Relaxed structures from a DFT study of the reaction EtSH → SEt* + H* (dissociative adsorption) on bare Cu(111)

They can include metastable forms and reference structures, such as a clean host or a free molecule. Learned potentials proposed many of the starting structures, and made any amorphous part.

A slab (Cu64), relaxed in r2SCAN+rVV10 with the first 32 atoms held:
64
Lattice="10.07 0 0 -5.035 8.7209 0 0 0 25" pbc="T T F"
Cu 0 1.454 6
Cu 2.518 1.454 6
Cu 5.035 1.454 6
Cu 7.553 1.454 6
Cu -1.259 3.634 6
Cu 1.259 3.634 6
Cu 3.776 3.634 6
Cu 6.294 3.634 6
Cu -2.517 5.814 6
Cu 0 5.814 6
Cu 2.517 5.814 6
Cu 5.035 5.814 6
Cu -3.776 7.994 6
Cu -1.259 7.994 6
Cu 1.259 7.994 6
Cu 3.776 7.994 6
Cu 1.259 0.727 8.056
Cu 3.776 0.727 8.056
Cu 6.294 0.727 8.056
Cu 8.811 0.727 8.056
Cu 0 2.907 8.056
Cu 2.517 2.907 8.056
Cu 5.035 2.907 8.056
Cu 7.552 2.907 8.056
Cu -1.259 5.087 8.056
Cu 1.259 5.087 8.056
Cu 3.776 5.087 8.056
Cu 6.294 5.087 8.056
Cu -2.518 7.267 8.056
Cu 0 7.267 8.056
Cu 2.518 7.267 8.056
Cu 5.035 7.267 8.056
Cu 2.51 0.004 10.1
Cu 5.027 0.004 10.1
Cu 7.545 0.004 10.101
Cu 10.061 0.005 10.1
Cu 1.251 2.185 10.1
Cu 3.768 2.185 10.1
Cu 6.285 2.185 10.101
Cu 8.803 2.184 10.101
Cu -0.007 4.364 10.101
Cu 2.509 4.365 10.1
Cu 5.027 4.366 10.1
Cu 7.544 4.366 10.101
Cu -1.267 6.546 10.1
Cu 1.252 6.545 10.101
Cu 3.768 6.545 10.1
Cu 6.286 6.545 10.099
Cu -0.01 1.459 12.137
Cu 2.508 1.458 12.137
Cu 5.026 1.458 12.135
Cu 7.543 1.458 12.139
Cu -1.268 3.639 12.139
Cu 1.25 3.639 12.138
Cu 3.767 3.639 12.137
Cu 6.284 3.639 12.137
Cu -2.527 5.82 12.136
Cu -0.009 5.819 12.138
Cu 2.509 5.82 12.136
Cu 5.026 5.819 12.134
Cu -3.786 7.999 12.137
Cu -1.268 7.999 12.135
Cu 1.25 7.999 12.137
Cu 3.766 7.999 12.136

A slab (C2Cu64H6S), relaxed in r2SCAN+rVV10 with the first 32 atoms held:
73
Lattice="10.07 0 0 -5.035 8.7209 0 0 0 25" pbc="T T F"
Cu 0 1.454 6
Cu 2.518 1.454 6
Cu 5.035 1.454 6
Cu 7.553 1.454 6
Cu -1.259 3.634 6
Cu 1.259 3.634 6
Cu 3.776 3.634 6
Cu 6.294 3.634 6
Cu -2.517 5.814 6
Cu 0 5.814 6
Cu 2.517 5.814 6
Cu 5.035 5.814 6
Cu -3.776 7.994 6
Cu -1.259 7.994 6
Cu 1.259 7.994 6
Cu 3.776 7.994 6
Cu 1.259 0.727 8.056
Cu 3.776 0.727 8.056
Cu 6.294 0.727 8.056
Cu 8.811 0.727 8.056
Cu 0 2.907 8.056
Cu 2.517 2.907 8.056
Cu 5.035 2.907 8.056
Cu 7.552 2.907 8.056
Cu -1.259 5.087 8.056
Cu 1.259 5.087 8.056
Cu 3.776 5.087 8.056
Cu 6.294 5.087 8.056
Cu -2.518 7.267 8.056
Cu 0 7.267 8.056
Cu 2.518 7.267 8.056
Cu 5.035 7.267 8.056
Cu 2.509 0.005 10.099
Cu 5.027 0.004 10.094
Cu 7.546 0.022 10.128
Cu 10.062 0.005 10.1
Cu 1.252 2.187 10.094
Cu 3.766 2.188 10.091
Cu 6.3 2.177 10.124
Cu 8.79 2.177 10.127
Cu -0.004 4.365 10.09
Cu 2.51 4.365 10.097
Cu 5.025 4.364 10.093
Cu 7.544 4.365 10.095
Cu -1.266 6.545 10.099
Cu 1.252 6.543 10.093
Cu 3.768 6.543 10.094
Cu 6.285 6.545 10.1
Cu 0.014 1.458 12.125
Cu 2.508 1.46 12.141
Cu 4.998 1.456 12.11
Cu 1.252 3.642 12.136
Cu 3.765 3.639 12.136
Cu -1.256 3.665 12.111
Cu 6.274 3.663 12.117
Cu -2.527 5.824 12.14
Cu -0.009 5.819 12.138
Cu 2.509 5.816 12.133
Cu 5.026 5.817 12.142
Cu -3.782 7.998 12.139
Cu -1.274 7.997 12.135
Cu 1.237 7.984 12.117
Cu 3.78 7.979 12.123
Cu 7.54 1.459 12.27
S 7.683 1.636 14.594
H 1.124 7.841 14.615
H 5.279 1.487 14.741
H 7.528 2.97 14.719
C 6.096 1.144 15.384
C 1.033 8.364 15.574
H 0.079 8.069 16.013
H 1.841 8.026 16.224
H 6.05 1.673 16.337

A slab (C2Cu64H6S), relaxed in r2SCAN+rVV10 with the first 32 atoms held:
73
Lattice="10.07 0 0 -5.035 8.7209 0 0 0 25" pbc="T T F"
Cu 0 1.454 6
Cu 2.518 1.454 6
Cu 5.035 1.454 6
Cu 7.553 1.454 6
Cu -1.259 3.634 6
Cu 1.259 3.634 6
Cu 3.776 3.634 6
Cu 6.294 3.634 6
Cu -2.517 5.814 6
Cu 0 5.814 6
Cu 2.517 5.814 6
Cu 5.035 5.814 6
Cu -3.776 7.994 6
Cu -1.259 7.994 6
Cu 1.259 7.994 6
Cu 3.776 7.994 6
Cu 1.259 0.727 8.056
Cu 3.776 0.727 8.056
Cu 6.294 0.727 8.056
Cu 8.811 0.727 8.056
Cu 0 2.907 8.056
Cu 2.517 2.907 8.056
Cu 5.035 2.907 8.056
Cu 7.552 2.907 8.056
Cu -1.259 5.087 8.056
Cu 1.259 5.087 8.056
Cu 3.776 5.087 8.056
Cu 6.294 5.087 8.056
Cu -2.518 7.267 8.056
Cu 0 7.267 8.056
Cu 2.518 7.267 8.056
Cu 5.035 7.267 8.056
Cu 2.509 0.004 10.099
Cu 5.027 0.004 10.095
Cu 7.544 0.021 10.127
Cu 10.06 0.005 10.101
Cu 1.251 2.187 10.093
Cu 3.767 2.187 10.092
Cu 6.3 2.178 10.125
Cu 8.791 2.177 10.126
Cu -0.004 4.367 10.091
Cu 2.508 4.365 10.096
Cu 5.025 4.364 10.094
Cu 7.544 4.366 10.094
Cu -1.266 6.544 10.099
Cu 1.251 6.542 10.092
Cu 3.767 6.542 10.093
Cu 6.285 6.545 10.1
Cu 0.016 1.46 12.121
Cu 2.507 1.46 12.136
Cu 5.003 1.454 12.114
Cu 1.252 3.642 12.136
Cu 3.764 3.642 12.13
Cu -1.258 3.667 12.113
Cu 6.276 3.664 12.119
Cu -2.527 5.826 12.14
Cu -0.009 5.82 12.143
Cu 2.506 5.816 12.136
Cu 5.025 5.818 12.142
Cu -3.782 7.997 12.139
Cu -1.272 7.996 12.137
Cu 1.235 7.98 12.119
Cu 3.777 7.974 12.12
Cu 7.533 1.464 12.265
H 4.86 1.786 14.492
S 7.883 1.425 14.554
H 7.741 2.712 14.935
H 1.24 8.5 15.028
C 6.466 0.744 15.505
C 5.237 1.623 15.508
H 5.442 2.6 15.95
H 4.44 1.145 16.082
H 6.841 0.561 16.513

A slab (C2Cu64H6S), relaxed in r2SCAN+rVV10 with the first 32 atoms held:
73
Lattice="10.07 0 0 -5.035 8.7209 0 0 0 25" pbc="T T F"
Cu 0 1.454 6
Cu 2.518 1.454 6
Cu 5.035 1.454 6
Cu 7.553 1.454 6
Cu -1.259 3.634 6
Cu 1.259 3.634 6
Cu 3.776 3.634 6
Cu 6.294 3.634 6
Cu -2.517 5.814 6
Cu 0 5.814 6
Cu 2.517 5.814 6
Cu 5.035 5.814 6
Cu -3.776 7.994 6
Cu -1.259 7.994 6
Cu 1.259 7.994 6
Cu 3.776 7.994 6
Cu 1.259 0.727 8.056
Cu 3.776 0.727 8.056
Cu 6.294 0.727 8.056
Cu 8.811 0.727 8.056
Cu 0 2.907 8.056
Cu 2.517 2.907 8.056
Cu 5.035 2.907 8.056
Cu 7.552 2.907 8.056
Cu -1.259 5.087 8.056
Cu 1.259 5.087 8.056
Cu 3.776 5.087 8.056
Cu 6.294 5.087 8.056
Cu -2.518 7.267 8.056
Cu 0 7.267 8.056
Cu 2.518 7.267 8.056
Cu 5.035 7.267 8.056
Cu 2.51 0.005 10.1
Cu 5.028 0.003 10.093
Cu 7.543 0.001 10.09
Cu 10.062 0.004 10.098
Cu 1.251 2.185 10.099
Cu 3.768 2.185 10.095
Cu 6.285 2.2 10.123
Cu 8.804 2.186 10.094
Cu -0.007 4.368 10.093
Cu 2.508 4.369 10.09
Cu 5.041 4.358 10.128
Cu 7.529 4.358 10.128
Cu -1.265 6.546 10.095
Cu 1.251 6.546 10.096
Cu 3.766 6.545 10.094
Cu 6.286 6.545 10.1
Cu 5.009 1.441 12.116
Cu 7.56 1.436 12.109
Cu -0.005 1.456 12.136
Cu 2.502 1.459 12.141
Cu -1.247 3.638 12.117
Cu 1.249 3.641 12.137
Cu 3.737 3.639 12.112
Cu -2.517 5.841 12.124
Cu -0.007 5.823 12.133
Cu 2.504 5.822 12.135
Cu 5.014 5.841 12.125
Cu -3.787 8.005 12.139
Cu -1.268 8.002 12.143
Cu 1.249 7.999 12.135
Cu 3.766 7.999 12.14
Cu 6.286 3.636 12.271
H -1.055 3.566 14.61
S 6.068 3.653 14.598
H 7.391 1.639 14.736
H 4.989 2.853 14.716
C 7.285 2.516 15.381
C -1.467 3.236 15.57
H -0.74 2.555 16.016
H -1.574 4.109 16.214
H 6.85 2.213 16.334

A slab (C2Cu64H6S), relaxed in r2SCAN+rVV10 with the first 32 atoms held:
73
Lattice="10.07 0 0 -5.035 8.7209 0 0 0 25" pbc="T T F"
Cu 0 1.454 6
Cu 2.518 1.454 6
Cu 5.035 1.454 6
Cu 7.552 1.454 6
Cu -1.259 3.634 6
Cu 1.259 3.634 6
Cu 3.776 3.634 6
Cu 6.294 3.634 6
Cu -2.518 5.814 6
Cu 0 5.814 6
Cu 2.518 5.814 6
Cu 5.035 5.814 6
Cu -3.776 7.994 6
Cu -1.259 7.994 6
Cu 1.259 7.994 6
Cu 3.776 7.994 6
Cu 1.259 0.727 8.056
Cu 3.776 0.727 8.056
Cu 6.294 0.727 8.056
Cu 8.811 0.727 8.056
Cu 0 2.907 8.056
Cu 2.518 2.907 8.056
Cu 5.035 2.907 8.056
Cu 7.552 2.907 8.056
Cu -1.259 5.087 8.056
Cu 1.259 5.087 8.056
Cu 3.776 5.087 8.056
Cu 6.294 5.087 8.056
Cu -2.518 7.267 8.056
Cu 0 7.267 8.056
Cu 2.518 7.267 8.056
Cu 5.035 7.267 8.056
Cu 2.51 0.005 10.101
Cu 5.028 0.004 10.096
Cu 7.544 0.02 10.13
Cu 10.062 0.004 10.098
Cu 1.252 2.187 10.094
Cu 3.767 2.188 10.092
Cu 6.298 2.177 10.123
Cu 8.788 2.176 10.128
Cu -0.004 4.366 10.091
Cu 2.51 4.366 10.097
Cu 5.024 4.365 10.095
Cu 7.544 4.365 10.094
Cu -1.266 6.545 10.101
Cu 1.253 6.543 10.095
Cu 3.767 6.544 10.097
Cu 6.285 6.545 10.1
Cu 0.012 1.456 12.121
Cu 2.509 1.461 12.139
Cu 4.998 1.454 12.111
Cu 1.252 3.642 12.132
Cu 3.765 3.639 12.137
Cu -1.258 3.664 12.111
Cu 6.275 3.663 12.116
Cu -2.527 5.823 12.141
Cu -0.009 5.819 12.142
Cu 2.508 5.817 12.135
Cu 5.025 5.817 12.143
Cu -3.781 7.997 12.139
Cu -1.273 7.997 12.142
Cu 1.233 7.981 12.124
Cu 3.785 7.98 12.125
Cu 7.546 1.461 12.271
S 7.327 1.399 14.596
H 0.173 1.79 14.647
H 6.161 2.066 14.718
H -1.646 3.544 14.73
C 8.404 2.666 15.383
C -0.282 2.093 15.597
H 0.364 2.855 16.035
H -0.304 1.226 16.258
H 7.926 2.931 16.328

A slab (C2Cu64H6S), relaxed in r2SCAN+rVV10 with the first 32 atoms held:
73
Lattice="10.07 0 0 -5.035 8.7209 0 0 0 25" pbc="T T F"
Cu 0 1.454 6
Cu 2.518 1.454 6
Cu 5.035 1.454 6
Cu 7.553 1.454 6
Cu -1.259 3.634 6
Cu 1.259 3.634 6
Cu 3.776 3.634 6
Cu 6.294 3.634 6
Cu -2.517 5.814 6
Cu 0 5.814 6
Cu 2.517 5.814 6
Cu 5.035 5.814 6
Cu -3.776 7.994 6
Cu -1.259 7.994 6
Cu 1.259 7.994 6
Cu 3.776 7.994 6
Cu 1.259 0.727 8.056
Cu 3.776 0.727 8.056
Cu 6.294 0.727 8.056
Cu 8.811 0.727 8.056
Cu 0 2.907 8.056
Cu 2.517 2.907 8.056
Cu 5.035 2.907 8.056
Cu 7.552 2.907 8.056
Cu -1.259 5.087 8.056
Cu 1.259 5.087 8.056
Cu 3.776 5.087 8.056
Cu 6.294 5.087 8.056
Cu -2.518 7.267 8.056
Cu 0 7.267 8.056
Cu 2.518 7.267 8.056
Cu 5.035 7.267 8.056
Cu 5.033 0.015 10.103
Cu 7.539 0.015 10.101
Cu 1.252 2.187 10.091
Cu 3.782 2.182 10.105
Cu 6.287 2.189 10.068
Cu 8.793 2.181 10.105
Cu -0.008 4.366 10.095
Cu 2.512 4.367 10.096
Cu 5.039 4.37 10.132
Cu 7.537 4.368 10.125
Cu -1.28 6.534 10.116
Cu 1.253 6.549 10.083
Cu 3.785 6.535 10.12
Cu 6.287 6.534 10.115
Cu -2.525 8.718 10.096
Cu 5.029 8.718 10.096
Cu -0.009 1.457 12.127
Cu 2.51 1.457 12.126
Cu -1.228 3.634 12.121
Cu 1.251 3.633 12.134
Cu 3.731 3.637 12.12
Cu 0.011 5.821 12.127
Cu 2.49 5.822 12.129
Cu -3.787 8.025 12.116
Cu -1.248 8.023 12.118
Cu 1.249 7.982 12.128
Cu 3.746 8.027 12.118
Cu 5.03 1.462 12.183
Cu 7.539 1.46 12.181
Cu 6.287 3.592 12.164
Cu -2.473 5.834 12.211
Cu 4.973 5.846 12.226
H 6.288 2.167 13.142
S 6.301 5.693 14.029
H -4.014 8.064 14.542
H -1.553 7.624 14.736
C -3.638 7.201 15.102
C -2.22 7.419 15.58
H 5.746 7.01 15.929
H -1.839 6.543 16.106
H -2.183 8.277 16.256

A slab (C2Cu64H6S), relaxed in r2SCAN+rVV10 with the first 32 atoms held:
73
Lattice="10.07 0 0 -5.035 8.7209 0 0 0 25" pbc="T T F"
Cu 0 1.454 6
Cu 2.518 1.454 6
Cu 5.035 1.454 6
Cu 7.553 1.454 6
Cu -1.259 3.634 6
Cu 1.259 3.634 6
Cu 3.776 3.634 6
Cu 6.294 3.634 6
Cu -2.517 5.814 6
Cu 0 5.814 6
Cu 2.517 5.814 6
Cu 5.035 5.814 6
Cu -3.776 7.994 6
Cu -1.259 7.994 6
Cu 1.259 7.994 6
Cu 3.776 7.994 6
Cu 1.259 0.727 8.056
Cu 3.776 0.727 8.056
Cu 6.294 0.727 8.056
Cu 8.811 0.727 8.056
Cu 0 2.907 8.056
Cu 2.517 2.907 8.056
Cu 5.035 2.907 8.056
Cu 7.552 2.907 8.056
Cu -1.259 5.087 8.056
Cu 1.259 5.087 8.056
Cu 3.776 5.087 8.056
Cu 6.294 5.087 8.056
Cu -2.518 7.267 8.056
Cu 0 7.267 8.056
Cu 2.518 7.267 8.056
Cu 5.035 7.267 8.056
Cu 2.516 0.002 10.094
Cu 5.032 0.002 10.094
Cu 7.542 0.018 10.112
Cu 10.056 0.009 10.1
Cu 1.245 2.185 10.104
Cu 3.772 2.183 10.09
Cu 6.3 2.195 10.137
Cu 8.795 2.188 10.112
Cu -2.508 4.354 10.118
Cu -0.014 4.36 10.117
Cu 2.515 4.368 10.087
Cu 5.032 4.36 10.083
Cu -1.28 6.535 10.119
Cu 1.256 6.545 10.083
Cu 3.789 6.532 10.11
Cu 6.288 6.545 10.081
Cu 5.003 1.449 12.121
Cu 0.003 1.452 12.13
Cu 2.51 1.457 12.133
Cu 3.757 3.627 12.12
Cu 1.292 3.65 12.123
Cu 0.003 5.837 12.127
Cu 2.512 5.818 12.126
Cu -3.784 8.017 12.115
Cu -1.272 8 12.134
Cu 1.238 7.981 12.126
Cu 3.773 7.966 12.117
Cu 7.526 1.401 12.214
Cu -1.192 3.666 12.211
Cu 6.252 3.659 12.165
Cu -2.534 5.838 12.174
Cu 5.025 5.82 12.182
H 6.27 5.111 13.116
S 8.262 2.487 14.024
H 0.368 1.465 14.489
H 3.74 8.318 14.74
C -0.554 1.598 15.067
C 8.98 0.279 15.573
H -0.339 2.293 15.881
H 8.053 0.415 16.132
H 4.681 8.524 16.226

A slab (C2Cu64H6S), relaxed in r2SCAN+rVV10 with the first 32 atoms held:
73
Lattice="10.07 0 0 -5.035 8.7209 0 0 0 25" pbc="T T F"
Cu 0 1.454 6
Cu 2.518 1.454 6
Cu 5.035 1.454 6
Cu 7.553 1.454 6
Cu -1.259 3.634 6
Cu 1.259 3.634 6
Cu 3.776 3.634 6
Cu 6.294 3.634 6
Cu -2.517 5.814 6
Cu 0 5.814 6
Cu 2.517 5.814 6
Cu 5.035 5.814 6
Cu -3.776 7.994 6
Cu -1.259 7.994 6
Cu 1.259 7.994 6
Cu 3.776 7.994 6
Cu 1.259 0.727 8.056
Cu 3.776 0.727 8.056
Cu 6.294 0.727 8.056
Cu 8.811 0.727 8.056
Cu 0 2.907 8.056
Cu 2.517 2.907 8.056
Cu 5.035 2.907 8.056
Cu 7.552 2.907 8.056
Cu -1.259 5.087 8.056
Cu 1.259 5.087 8.056
Cu 3.776 5.087 8.056
Cu 6.294 5.087 8.056
Cu -2.518 7.267 8.056
Cu 0 7.267 8.056
Cu 2.518 7.267 8.056
Cu 5.035 7.267 8.056
Cu 2.515 0.003 10.085
Cu 5.028 0.013 10.098
Cu 7.541 0.015 10.107
Cu 10.067 0 10.096
Cu 1.258 2.184 10.092
Cu 3.782 2.198 10.134
Cu 6.283 2.188 10.07
Cu 8.796 2.182 10.108
Cu -0.006 4.365 10.091
Cu 2.524 4.367 10.118
Cu 5.03 4.359 10.125
Cu 7.536 4.359 10.109
Cu -1.264 6.547 10.083
Cu 1.26 6.54 10.102
Cu 3.774 6.534 10.107
Cu 6.276 6.537 10.116
Cu 2.505 1.435 12.124
Cu -0.007 1.457 12.13
Cu -1.246 3.649 12.134
Cu 1.225 3.623 12.116
Cu -2.498 5.82 12.123
Cu -0.018 5.822 12.13
Cu -3.768 8.012 12.124
Cu -1.265 7.997 12.127
Cu 1.243 7.987 12.125
Cu 3.77 8.029 12.112
Cu 5.048 1.43 12.174
Cu 7.548 1.458 12.186
Cu 3.749 3.578 12.206
Cu 6.322 3.611 12.163
Cu 5.083 5.849 12.182
Cu 2.461 5.852 12.154
H 6.293 2.167 13.126
S 3.965 5.003 13.924
H -3.397 5.971 14.845
H 5.667 3.681 14.998
C 5.111 4.561 15.321
C 6.018 5.715 15.682
H 5.447 6.605 15.95
H 4.45 4.283 16.143
H 6.646 5.436 16.533

A slab (C2Cu64H6S), relaxed in r2SCAN+rVV10 with the first 32 atoms held:
73
Lattice="10.07 0 0 -5.035 8.7209 0 0 0 25" pbc="T T F"
Cu 0 1.454 6
Cu 2.518 1.454 6
Cu 5.035 1.454 6
Cu 7.552 1.454 6
Cu -1.259 3.634 6
Cu 1.259 3.634 6
Cu 3.776 3.634 6
Cu 6.294 3.634 6
Cu -2.518 5.814 6
Cu 0 5.814 6
Cu 2.518 5.814 6
Cu 5.035 5.814 6
Cu -3.776 7.994 6
Cu -1.259 7.994 6
Cu 1.259 7.994 6
Cu 3.776 7.994 6
Cu 1.259 0.727 8.056
Cu 3.776 0.727 8.056
Cu 6.294 0.727 8.056
Cu 8.811 0.727 8.056
Cu 0 2.907 8.056
Cu 2.518 2.907 8.056
Cu 5.035 2.907 8.056
Cu 7.552 2.907 8.056
Cu -1.259 5.087 8.056
Cu 1.259 5.087 8.056
Cu 3.776 5.087 8.056
Cu 6.294 5.087 8.056
Cu -2.518 7.267 8.056
Cu 0 7.267 8.056
Cu 2.518 7.267 8.056
Cu 5.035 7.267 8.056
Cu 2.511 0.007 10.094
Cu 5.029 0.014 10.101
Cu 7.546 0.012 10.098
Cu 10.063 0.006 10.096
Cu 1.254 2.189 10.091
Cu 3.789 2.171 10.127
Cu 6.286 2.193 10.148
Cu 8.787 2.171 10.123
Cu -0.004 4.366 10.089
Cu 2.51 4.365 10.089
Cu 5.027 4.358 10.091
Cu 7.548 4.358 10.091
Cu -1.282 6.533 10.112
Cu 3.788 6.532 10.113
Cu 6.287 6.546 10.092
Cu 1.253 6.559 10.094
Cu 0.015 1.459 12.13
Cu 2.489 1.459 12.134
Cu 1.252 3.646 12.132
Cu -1.233 3.652 12.112
Cu 3.736 3.652 12.116
Cu -0.007 5.825 12.124
Cu 2.508 5.825 12.124
Cu -3.784 8.016 12.127
Cu -1.291 7.985 12.114
Cu 1.25 7.985 12.117
Cu 3.791 7.984 12.114
Cu 4.969 1.451 12.231
Cu 7.603 1.451 12.215
Cu 6.286 3.683 12.158
Cu -2.525 5.823 12.189
Cu 5.027 5.824 12.189
H 6.283 5.109 13.135
S 6.303 1.503 14.036
H 0.958 7.849 14.509
H 3.431 8.235 14.737
C 1.35 8.695 15.084
C 2.756 8.435 15.576
H 5.695 0.169 15.907
H 8.183 0.57 16.127
H 2.766 7.561 16.232
